Relaxed structures from a DFT study of SiHN(CH3)2 adsorbed on Si-terminated PtSi(011) (axes b < a < c)

They can include metastable forms and reference structures, such as a clean host or a free molecule. Learned potentials proposed many of the starting structures, and made any amorphous part.

A slab (C2H7NPt48Si49), relaxed in rev-vdW-DF2 with the first 48 atoms held:
107
Lattice="13.2958 0 0 -5.9615 11.8844 0 0 0 25" pbc="T T F"
Si 6.135 1.099 6
Si 12.101 1.52 6
Si 1.321 4.07 6
Si 7.286 4.491 6
Si -3.494 7.041 6
Si 2.472 7.462 6
Si 4.988 10.012 6
Si -2.342 10.433 6
Pt 3.877 0.831 6.859
Pt 8.06 2.352 6.859
Pt -0.938 3.802 6.859
Pt 3.245 5.323 6.859
Pt 7.544 6.773 6.859
Pt -1.569 8.294 6.859
Pt 2.729 9.744 6.859
Pt 6.912 11.265 6.859
Pt 10.164 0.376 7.21
Pt 1.167 1.826 7.21
Pt 5.35 3.347 7.21
Pt 9.648 4.797 7.21
Pt 0.535 6.318 7.21
Pt 4.834 7.768 7.21
Pt -4.279 9.289 7.21
Pt 0.019 10.739 7.21
Si 7.906 0.108 8.069
Si 10.422 2.658 8.069
Si 3.091 3.079 8.069
Si 5.607 5.629 8.069
Si -1.723 6.051 8.069
Si 0.793 8.601 8.069
Si 6.758 9.022 8.069
Si -4.021 11.572 8.069
Si 4.608 0.151 9.099
Si 7.124 2.701 9.099
Si -0.206 3.122 9.099
Si 2.31 5.672 9.099
Si 8.275 6.093 9.099
Si -2.505 8.643 9.099
Si 3.461 9.065 9.099
Si 5.977 11.615 9.099
Pt 0.567 0.984 9.958
Pt 4.866 2.433 9.958
Pt 9.049 3.955 9.958
Pt 0.051 5.405 9.958
Pt 4.234 6.926 9.958
Pt 8.533 8.376 9.958
Pt -0.58 9.897 9.958
Pt 3.719 11.347 9.958
Pt 6.952 0.474 10.267
Pt 11.174 1.972 10.259
Pt 2.132 3.436 10.288
Pt 6.36 4.935 10.255
Pt -2.68 6.41 10.259
Pt 1.548 7.913 10.266
Pt 5.806 9.376 10.266
Pt -3.256 10.882 10.263
Si 2.86 1.3 11.124
Si 8.941 1.646 11.118
Si -1.971 4.271 11.128
Si 4.131 4.608 11.129
Si 6.518 7.221 11.119
Si -0.68 7.572 11.123
Si 1.687 10.213 11.126
Si 7.777 10.596 11.076
Si -0.444 1.218 12.284
Si 5.551 1.667 12.28
Si 8.064 4.211 12.299
Si 0.719 4.594 12.298
Si 3.22 7.129 12.293
Si 9.241 7.571 12.273
Si -1.566 10.133 12.268
Si 4.321 10.549 12.265
Pt 10.504 0.991 13.021
Pt 5.753 3.977 13.041
Pt 0.905 6.912 13.041
Pt 5.184 8.33 13.049
Pt -3.916 9.918 12.984
Pt 0.398 11.346 13.045
Pt 1.523 2.375 13.112
Pt 10.036 5.403 13.072
Pt 3.637 0.447 13.21
Pt 7.834 1.909 13.202
Pt -1.236 3.394 13.21
Pt 3.009 4.826 13.207
Pt -1.781 7.848 13.206
Pt 2.421 9.32 13.205
Pt 6.572 10.817 13.188
Pt 7.266 6.409 13.261
Si 7.506 8.723 14.003
Si 1.428 0.154 14.182
Si 3.863 2.728 14.195
Si 9.778 3.138 14.181
Si -0.981 5.687 14.182
Si 4.947 6.085 14.169
Si 0.152 9.089 14.185
Si 2.65 11.626 14.17
Si 7.134 11.057 15.494
N 7.59 9.233 15.867
H -3.59 9.43 15.923
H 5.527 8.803 16.19
C -4.391 8.976 16.52
H 9.074 7.889 16.579
H 6.656 7.511 16.691
C 6.498 8.599 16.663
H 6.401 11.483 16.727
H -4.396 9.405 17.533
H 6.505 9.002 17.686

A slab (C2H7NPt48Si49), relaxed in rev-vdW-DF2 with the first 48 atoms held:
107
Lattice="13.2958 0 0 -5.9615 11.8844 0 0 0 25" pbc="T T F"
Si 6.135 1.099 6
Si 12.101 1.52 6
Si 1.321 4.07 6
Si 7.286 4.491 6
Si -3.494 7.041 6
Si 2.472 7.462 6
Si 4.988 10.012 6
Si -2.342 10.433 6
Pt 3.877 0.831 6.859
Pt 8.06 2.352 6.859
Pt -0.938 3.802 6.859
Pt 3.245 5.323 6.859
Pt 7.544 6.773 6.859
Pt -1.569 8.294 6.859
Pt 2.729 9.744 6.859
Pt 6.912 11.265 6.859
Pt 10.164 0.376 7.21
Pt 1.167 1.826 7.21
Pt 5.35 3.347 7.21
Pt 9.648 4.797 7.21
Pt 0.535 6.318 7.21
Pt 4.834 7.768 7.21
Pt -4.279 9.289 7.21
Pt 0.019 10.739 7.21
Si 7.906 0.108 8.069
Si 10.422 2.658 8.069
Si 3.091 3.079 8.069
Si 5.607 5.629 8.069
Si -1.723 6.051 8.069
Si 0.793 8.601 8.069
Si 6.758 9.022 8.069
Si -4.021 11.572 8.069
Si 4.608 0.151 9.099
Si 7.124 2.701 9.099
Si -0.206 3.122 9.099
Si 2.31 5.672 9.099
Si 8.275 6.093 9.099
Si -2.505 8.643 9.099
Si 3.461 9.065 9.099
Si 5.977 11.615 9.099
Pt 0.567 0.984 9.958
Pt 4.866 2.433 9.958
Pt 9.049 3.955 9.958
Pt 0.051 5.405 9.958
Pt 4.234 6.926 9.958
Pt 8.533 8.376 9.958
Pt -0.58 9.897 9.958
Pt 3.719 11.347 9.958
Pt 6.96 0.472 10.261
Pt 11.18 1.965 10.255
Pt 2.148 3.443 10.268
Pt 6.354 4.946 10.26
Pt -2.682 6.421 10.281
Pt 1.534 7.903 10.289
Pt 5.809 9.383 10.276
Pt -3.265 10.881 10.253
Si 2.87 1.292 11.121
Si 8.95 1.639 11.118
Si -1.983 4.27 11.082
Si 6.524 7.238 11.121
Si -0.729 7.644 11.096
Si 1.706 10.212 11.128
Si 7.81 10.542 11.128
Si 4.123 4.61 11.215
Si 0.797 4.58 12.233
Si -0.405 1.199 12.28
Si 5.56 1.656 12.278
Si 8.098 4.196 12.294
Si 3.296 7.169 12.259
Si 9.239 7.593 12.287
Si -1.555 10.148 12.3
Si 4.416 10.558 12.305
Pt 10.572 0.989 13.023
Pt 1.569 2.4 13.009
Pt 5.767 3.957 13.04
Pt 0.985 6.981 13.013
Pt -3.874 9.906 13.042
Pt 0.431 11.359 13.032
Pt -1.222 3.395 13.145
Pt 10.052 5.393 13.126
Pt 5.242 8.357 13.065
Pt 3.617 0.444 13.215
Pt 7.866 1.909 13.202
Pt 7.315 6.38 13.195
Pt -1.767 7.867 13.235
Pt 2.469 9.37 13.212
Pt 6.711 10.799 13.211
Pt 3.06 4.826 13.514
Si -0.938 5.679 13.982
Si 1.326 0.17 14.165
Si 9.802 3.123 14.184
Si 5.077 6.13 14.181
Si 7.541 8.673 14.208
Si 0.152 9.165 14.208
Si 2.705 11.656 14.182
Si 3.937 2.678 14.261
Si 1.711 6.01 15.058
H 0.36 3.349 15.574
N -0.023 5.445 15.678
H 2.139 6.836 16.232
C -0.052 4.08 16.281
H -0.523 7.439 16.277
H -1.088 3.804 16.527
C -0.554 6.418 16.683
H -1.597 6.159 16.92
H 0.556 4.086 17.199
H 0.058 6.37 17.595

A slab (C2H7NPt48Si49), relaxed in rev-vdW-DF2 with the first 48 atoms held:
107
Lattice="13.2958 0 0 -5.9615 11.8844 0 0 0 25" pbc="T T F"
Si 6.135 1.099 6
Si 12.101 1.52 6
Si 1.321 4.07 6
Si 7.286 4.491 6
Si -3.494 7.041 6
Si 2.472 7.462 6
Si 4.988 10.012 6
Si -2.342 10.433 6
Pt 3.877 0.831 6.859
Pt 8.06 2.352 6.859
Pt -0.938 3.802 6.859
Pt 3.245 5.323 6.859
Pt 7.544 6.773 6.859
Pt -1.569 8.294 6.859
Pt 2.729 9.744 6.859
Pt 6.912 11.265 6.859
Pt 10.164 0.376 7.21
Pt 1.167 1.826 7.21
Pt 5.35 3.347 7.21
Pt 9.648 4.797 7.21
Pt 0.535 6.318 7.21
Pt 4.834 7.768 7.21
Pt -4.279 9.289 7.21
Pt 0.019 10.739 7.21
Si 7.906 0.108 8.069
Si 10.422 2.658 8.069
Si 3.091 3.079 8.069
Si 5.607 5.629 8.069
Si -1.723 6.051 8.069
Si 0.793 8.601 8.069
Si 6.758 9.022 8.069
Si -4.021 11.572 8.069
Si 4.608 0.151 9.099
Si 7.124 2.701 9.099
Si -0.206 3.122 9.099
Si 2.31 5.672 9.099
Si 8.275 6.093 9.099
Si -2.505 8.643 9.099
Si 3.461 9.065 9.099
Si 5.977 11.615 9.099
Pt 0.567 0.984 9.958
Pt 4.866 2.433 9.958
Pt 9.049 3.955 9.958
Pt 0.051 5.405 9.958
Pt 4.234 6.926 9.958
Pt 8.533 8.376 9.958
Pt -0.58 9.897 9.958
Pt 3.719 11.347 9.958
Pt 6.954 0.469 10.26
Pt 11.171 1.965 10.257
Pt 2.132 3.452 10.27
Pt 6.359 4.931 10.28
Pt -2.675 6.418 10.264
Pt 1.548 7.912 10.268
Pt 5.802 9.383 10.257
Pt -3.28 10.876 10.259
Si 2.878 1.293 11.066
Si 8.942 1.639 11.128
Si -1.983 4.274 11.124
Si 4.12 4.633 11.113
Si 6.511 7.242 11.129
Si -0.682 7.575 11.124
Si 1.704 10.211 11.122
Si 7.773 10.556 11.138
Si -0.476 1.245 12.265
Si 5.562 1.622 12.269
Si 8.03 4.196 12.297
Si 0.7 4.636 12.276
Si 3.245 7.189 12.283
Si 9.177 7.582 12.3
Si -1.567 10.096 12.264
Si 4.389 10.576 12.3
Pt 1.525 2.437 12.982
Pt 10.012 5.405 13.044
Pt 5.216 8.401 13.042
Pt -3.93 9.894 13.03
Pt 0.416 11.321 13.031
Pt 10.524 0.995 13.062
Pt 5.689 3.919 13.097
Pt 0.916 6.929 13.052
Pt 3.622 0.379 13.199
Pt 7.836 1.907 13.216
Pt -1.251 3.418 13.21
Pt 3.016 4.92 13.206
Pt 7.216 6.351 13.215
Pt -1.805 7.836 13.199
Pt 2.437 9.344 13.207
Pt 6.69 10.854 13.271
Si 3.738 2.725 13.996
Si 1.227 0.277 14.166
Si 9.766 3.164 14.185
Si -0.999 5.702 14.186
Si 4.949 6.15 14.196
Si 7.482 8.662 14.152
Si 0.147 9.068 14.17
Si 2.669 11.633 14.186
Si 3.068 0.421 15.536
H 5.685 1.523 15.862
N 3.665 2.212 15.851
H 1.768 3.106 16.187
C 5.032 2.177 16.458
H 5.456 3.192 16.459
C 2.757 3.073 16.662
H 3.165 4.095 16.711
H -2.442 11.579 16.766
H 4.967 1.796 17.488
H 2.675 2.656 17.677

A slab (C2H7NPt48Si49), relaxed in rev-vdW-DF2 with the first 48 atoms held:
107
Lattice="13.2958 0 0 -5.9615 11.8844 0 0 0 25" pbc="T T F"
Si 6.135 1.099 6
Si 12.101 1.52 6
Si 1.321 4.07 6
Si 7.286 4.491 6
Si -3.494 7.041 6
Si 2.472 7.462 6
Si 4.988 10.012 6
Si -2.342 10.433 6
Pt 3.877 0.831 6.859
Pt 8.06 2.352 6.859
Pt -0.938 3.802 6.859
Pt 3.245 5.323 6.859
Pt 7.544 6.773 6.859
Pt -1.569 8.294 6.859
Pt 2.729 9.744 6.859
Pt 6.912 11.265 6.859
Pt 10.164 0.376 7.21
Pt 1.167 1.826 7.21
Pt 5.35 3.347 7.21
Pt 9.648 4.797 7.21
Pt 0.535 6.318 7.21
Pt 4.834 7.768 7.21
Pt -4.279 9.289 7.21
Pt 0.019 10.739 7.21
Si 7.906 0.108 8.069
Si 10.422 2.658 8.069
Si 3.091 3.079 8.069
Si 5.607 5.629 8.069
Si -1.723 6.051 8.069
Si 0.793 8.601 8.069
Si 6.758 9.022 8.069
Si -4.021 11.572 8.069
Si 4.608 0.151 9.099
Si 7.124 2.701 9.099
Si -0.206 3.122 9.099
Si 2.31 5.672 9.099
Si 8.275 6.093 9.099
Si -2.505 8.643 9.099
Si 3.461 9.065 9.099
Si 5.977 11.615 9.099
Pt 0.567 0.984 9.958
Pt 4.866 2.433 9.958
Pt 9.049 3.955 9.958
Pt 0.051 5.405 9.958
Pt 4.234 6.926 9.958
Pt 8.533 8.376 9.958
Pt -0.58 9.897 9.958
Pt 3.719 11.347 9.958
Pt 6.952 0.481 10.267
Pt 11.175 1.968 10.267
Pt 2.136 3.441 10.259
Pt 6.358 4.933 10.266
Pt -2.67 6.406 10.255
Pt 1.546 7.906 10.255
Pt 5.78 9.376 10.299
Pt -3.276 10.875 10.288
Si 6.569 7.238 11.049
Si 2.849 1.303 11.129
Si 8.943 1.641 11.127
Si -1.96 4.266 11.123
Si 4.121 4.604 11.111
Si -0.683 7.581 11.123
Si 1.678 10.218 11.116
Si 7.786 10.559 11.124
Si 9.256 7.573 12.249
Si 4.354 10.618 12.245
Si -0.41 1.24 12.304
Si 5.527 1.66 12.297
Si 8.077 4.174 12.277
Si 0.731 4.633 12.298
Si 3.196 7.193 12.277
Si -1.573 10.143 12.303
Pt 10.555 0.998 13.048
Pt 1.564 2.46 13.049
Pt 10.058 5.389 13.04
Pt 5.164 8.455 13.042
Pt 0.389 11.366 13.049
Pt 5.743 3.946 13.086
Pt 7.296 6.369 13.128
Pt 0.913 6.931 13.064
Pt -3.891 9.873 13.099
Pt 3.579 0.433 13.21
Pt 7.844 1.911 13.216
Pt -1.215 3.401 13.207
Pt 3.057 4.896 13.233
Pt -1.766 7.846 13.214
Pt 2.4 9.377 13.206
Pt 6.693 10.84 13.205
Si 5.04 6.138 13.984
Si 1.298 0.181 14.17
Si 3.822 2.715 14.197
Si 9.794 3.151 14.178
Si -0.985 5.688 14.193
Si 7.612 8.601 14.168
Si 0.142 9.114 14.201
Si 2.674 11.655 14.181
Si 5.657 8.546 15.363
H 3.014 7.462 15.727
N 5.039 6.786 15.803
H 6.932 5.935 16.26
C 3.663 6.862 16.382
H 3.244 5.847 16.456
H 5.061 9.382 16.451
C 5.926 5.987 16.696
H 5.523 4.968 16.794
H 3.709 7.321 17.38
H 5.97 6.464 17.687
